Relaxed structures: Ta2Ru3

Films of Ta2Ru3 with (110) faces were cut to different thicknesses. Each has the bulk's composition, and bare surfaces. The in-plane lattice was held at the bulk's, and all atoms relaxed.

The (110) surface of Ta2Ru3 (I4/mmm), 4.5 Å film, relaxed in r2SCAN (VASP):
10
Lattice="8.1217 0.0121 0 -1.2426 4.3053 0 0 0 15.2281" pbc="T T F"
Ta 1.51 0.436 6.452
Ta 5.369 3.882 6.452
Ru 4.665 1.346 6.732
Ru -0.621 2.153 6.682
Ru 2.214 2.971 6.732
Ru 0 0 8.546
Ru 2.836 0.818 8.496
Ru 4.043 3.499 8.496
Ta 5.99 1.729 8.777
Ta 0.889 2.589 8.777

The (110) surface of Ta2Ru3 (I4/mmm), 4.5 Å film, relaxed in PBEsol (VASP):
10
Lattice="8.0378 -0.0014 0 -1.2369 4.2855 0 0 0 15.2281" pbc="T T F"
Ta 1.499 0.433 6.446
Ta 5.302 3.851 6.446
Ru 4.61 1.331 6.735
Ru -0.618 2.143 6.691
Ru 2.191 2.953 6.735
Ru 0 0 8.538
Ru 2.809 0.811 8.493
Ru 3.992 3.473 8.493
Ta 5.92 1.709 8.782
Ta 0.881 2.575 8.782

The (110) surface of Ta2Ru3 (I4/mmm), 6.7 Å film, relaxed in r2SCAN (VASP):
15
Lattice="8.1217 0.0121 0 -1.2426 4.3053 0 0 0 17.4561" pbc="T T F"
Ta 1.551 0.448 6.455
Ta 5.328 3.87 6.455
Ru -0.621 2.153 6.642
Ru 4.555 1.315 6.699
Ru 2.324 3.003 6.699
Ru 0 0 8.728
Ru 2.786 0.804 8.728
Ta 5.997 1.731 8.728
Ta 0.882 2.587 8.728
Ru 4.093 3.513 8.728
Ru 4.555 1.315 10.757
Ru -0.621 2.153 10.814
Ru 2.324 3.003 10.757
Ta 1.551 0.448 11.001
Ta 5.328 3.87 11.001

The (110) surface of Ta2Ru3 (I4/mmm), 6.7 Å film, relaxed in PBEsol (VASP):
15
Lattice="8.0378 -0.0014 0 -1.2369 4.2855 0 0 0 17.4561" pbc="T T F"
Ta 1.546 0.446 6.459
Ta 5.254 3.838 6.459
Ru -0.618 2.143 6.643
Ru 4.496 1.297 6.71
Ru 2.305 2.987 6.71
Ru 0 0 8.728
Ru 2.758 0.796 8.728
Ta 5.936 1.713 8.728
Ta 0.865 2.571 8.728
Ru 4.043 3.488 8.728
Ru 4.496 1.297 10.747
Ru 2.305 2.987 10.747
Ru -0.618 2.143 10.813
Ta 1.546 0.446 10.997
Ta 5.254 3.838 10.997

The (110) surface of Ta2Ru3 (I4/mmm), 8.9 Å film, relaxed in r2SCAN (VASP):
20
Lattice="8.1217 0.0121 0 -1.2426 4.3053 0 0 0 19.6842" pbc="T T F"
Ta 1.524 0.44 6.432
Ta 5.355 3.878 6.432
Ru 4.587 1.324 6.675
Ru -0.621 2.153 6.678
Ru 2.292 2.994 6.675
Ru 2.823 0.815 8.627
Ru 4.056 3.503 8.627
Ru 0 0 8.68
Ta 5.948 1.717 8.726
Ta 0.931 2.601 8.726
Ta 1.552 0.448 10.958
Ru -0.621 2.153 11.004
Ta 5.327 3.869 10.958
Ru 4.677 1.35 11.058
Ru 2.202 2.967 11.058
Ru 0 0 13.006
Ru 2.914 0.841 13.009
Ru 3.965 3.476 13.009
Ta 5.977 1.725 13.252
Ta 0.902 2.592 13.252

The (110) surface of Ta2Ru3 (I4/mmm), 8.9 Å film, relaxed in PBEsol (VASP):
20
Lattice="8.0378 -0.0014 0 -1.2369 4.2855 0 0 0 19.6842" pbc="T T F"
Ta 1.514 0.437 6.44
Ta 5.287 3.847 6.44
Ru 4.535 1.309 6.685
Ru -0.618 2.143 6.689
Ru 2.266 2.975 6.685
Ru 2.8 0.808 8.628
Ru 4.001 3.476 8.628
Ru 0 0 8.671
Ta 5.882 1.698 8.739
Ta 0.919 2.586 8.739
Ta 1.537 0.444 10.946
Ta 5.264 3.84 10.946
Ru -0.618 2.143 11.013
Ru 4.62 1.333 11.056
Ru 2.181 2.951 11.056
Ru 0 0 12.995
Ru 2.885 0.833 12.999
Ru 3.916 3.452 12.999
Ta 5.905 1.704 13.244
Ta 0.896 2.58 13.244
